Relaxed structures from a DFT study of perovskite SrHfO3 with 1 N for O and 1 F for O in 8 formula units; lowest arrangement found, stress-free

They can include metastable forms, forms that only their symmetry keeps from distorting, and reference structures, such as a clean host or a free molecule. Many lattices were held, and may come from another functional. Learned potentials proposed many of the starting structures, and made any amorphous part.

A crystal, started in the perovskite structure (Hf8Sr8NO22F), loosely relaxed in PBEsol with the lattice free:
{"group": "Pm", "cell": {"a": 8.136, "b": 8.201, "c": 8.139, "beta": 90.36}, "sites": [["F", "1b", 0.8069, 0.5, 0.2822], ["Hf", "2c", 0.25, 0.2495, 0.751], ["Hf", "2c", 0.2517, 0.2514, 0.2502], ["Hf", "2c", 0.7466, 0.2341, 0.2452], ["Hf", "2c", 0.751, 0.2517, 0.7496], ["N", "1a", 0.7018, 0, 0.2151], ["O", "1a", 0.2074, 0, 0.7234], ["O", "1a", 0.2767, 0, 0.2938], ["O", "1a", 0.7781, 0, 0.7917], ["O", "1b", 0.2213, 0.5, 0.2065], ["O", "1b", 0.2913, 0.5, 0.777], ["O", "1b", 0.7243, 0.5, 0.7026], ["O", "2c", 0.0012, 0.2195, 0.2156], ["O", "2c", 0.0013, 0.2886, 0.7831], ["O", "2c", 0.2188, 0.2875, 0.5006], ["O", "2c", 0.2851, 0.2128, 0.0004], ["O", "2c", 0.5009, 0.2127, 0.7176], ["O", "2c", 0.5022, 0.3, 0.2825], ["O", "2c", 0.7217, 0.3003, 0.9997], ["O", "2c", 0.7859, 0.2191, 0.499], ["Sr", "1a", 0.0092, 0, 0.4828], ["Sr", "1a", 0.0151, 0, 0.9933], ["Sr", "1a", 0.5067, 0, 0.9745], ["Sr", "1a", 0.515, 0, 0.4918], ["Sr", "1b", 0.4802, 0.5, 0.514], ["Sr", "1b", 0.4875, 0.5, 0.018], ["Sr", "1b", 0.984, 0.5, 0.0094], ["Sr", "1b", 0.9944, 0.5, 0.523]]}

A crystal, started in the perovskite structure (1 F, 8 Hf, 1 N, 22 O and 8 Sr atoms), relaxed in PBEsol with the lattice free:
40
Lattice="8.2189 -0.0293 -0.0047 -0.0292 8.1343 0.0002 -0.0046 0.0002 8.1209" pbc="T T T"
O 2.274 2.342 0.01
Sr 0.098 3.895 0.024
O 1.76 5.803 0.014
O 6.335 6.403 -0.001
Sr 0.127 7.976 0.003
O 6.372 3.992 1.686
F 4.103 5.7 1.656
O 2.414 8.067 1.737
O 0.009 1.711 1.751
Hf 2.075 1.964 2.039
Hf 6.161 1.956 2.028
Hf 1.923 6.068 2.084
Hf 6.29 6.054 2.054
O 4.118 2.252 2.331
O 5.77 8.053 2.31
O 1.84 4.006 2.371
N -0.005 6.358 2.38
Sr 8.086 0.049 4.105
Sr 4.035 0.09 4.068
O 1.854 1.608 4.073
O 6.518 2.185 4.059
Sr 3.949 4.063 4.085
Sr 8.134 4.117 4.076
O 5.862 5.652 4.055
O 2.525 6.242 4.066
O 4.117 2.24 5.831
O 1.786 4.004 5.776
O -0.001 6.3 5.805
O 5.889 8.06 5.768
Hf 2.056 1.972 6.104
Hf 6.18 1.959 6.094
Hf 2.066 6.035 6.098
Hf 6.149 6.021 6.081
O 0.009 1.714 6.395
O 6.448 3.99 6.409
O 4.111 5.751 6.418
O 2.308 8.072 6.406
O 5.815 1.719 8.116
Sr 4.263 3.862 8.087
Sr 4.199 7.935 8.108

A crystal, started in the perovskite structure (1 F, 8 Hf, 1 N, 22 O and 8 Sr atoms), relaxed in r2SCAN+rVV10 with the lattice free:
40
Lattice="8.2249 -0.0171 -0.0042 -0.0171 8.1415 0.0007 -0.0042 0.0006 8.1311" pbc="T T T"
O 2.272 2.322 0.009
Sr 0.096 3.914 0.022
O 1.804 5.806 0.014
O 6.339 6.399 0
O 6.366 4.006 1.704
F 4.117 5.728 1.685
O 0.012 1.724 1.77
O 2.422 8.076 1.754
Hf 2.08 1.967 2.042
Hf 6.167 1.967 2.031
Hf 1.935 6.075 2.084
Hf 6.304 6.069 2.057
O 4.124 2.249 2.317
O 5.796 8.071 2.302
O 1.865 4.011 2.359
N 0.006 6.35 2.366
Sr 4.049 0.078 4.076
Sr 8.104 0.054 4.112
O 1.86 1.632 4.077
O 6.501 2.196 4.065
Sr 3.979 4.065 4.085
Sr 8.157 4.11 4.081
O 5.873 5.693 4.061
O 2.518 6.246 4.072
O 1.805 4.01 5.798
O 0.009 6.295 5.83
O 5.92 8.078 5.791
O 4.123 2.235 5.851
Hf 2.062 1.977 6.111
Hf 6.185 1.973 6.103
Hf 2.078 6.043 6.105
Hf 6.162 6.036 6.09
O 0.011 1.73 6.385
O 6.448 4.004 6.403
O 4.123 5.776 6.412
O 2.308 8.081 6.4
O 5.847 1.732 8.127
Sr 4.247 3.89 8.106
Sr 0.117 7.997 8.13
Sr 4.205 7.963 8.119

A crystal, started in the perovskite structure (1 F, 8 Hf, 1 N, 22 O and 8 Sr atoms), relaxed in LDA with the lattice free:
40
Lattice="8.1465 -0.0324 -0.0047 -0.0322 8.066 0.0001 -0.0047 0.0001 8.0501" pbc="T T T"
O 2.255 2.341 0.011
Sr 0.103 3.854 0.024
O 1.738 5.747 0.014
O 6.283 6.36 -0.002
Sr 0.136 7.9 0.002
F 4.065 5.646 1.628
O 0.006 1.688 1.723
O 6.318 3.955 1.655
O 2.4 7.999 1.712
Hf 2.054 1.946 2.021
Hf 6.105 1.936 2.009
Hf 6.229 6 2.036
Hf 1.909 6.017 2.068
O 4.079 2.239 2.324
O 5.703 7.981 2.298
O 1.816 3.972 2.365
N -0.006 6.314 2.369
Sr 3.992 0.104 4.033
O 1.827 1.579 4.038
O 6.471 2.169 4.023
Sr 3.904 4.032 4.048
Sr 8.053 4.086 4.041
O 5.808 5.582 4.019
O 2.522 6.194 4.031
Sr 8 0.054 4.07
O 1.755 3.97 5.713
O -0.002 6.261 5.746
O 5.823 7.99 5.705
O 4.079 2.232 5.769
Hf 6.123 1.94 6.043
Hf 2.047 5.984 6.043
Hf 6.094 5.967 6.027
Hf 2.036 1.955 6.052
O 0.006 1.688 6.353
O 6.404 3.953 6.365
O 4.074 5.689 6.372
O 2.297 8.004 6.363
O 5.741 1.695 8.044
Sr 4.232 3.825 8.02
Sr 4.165 7.848 8.039
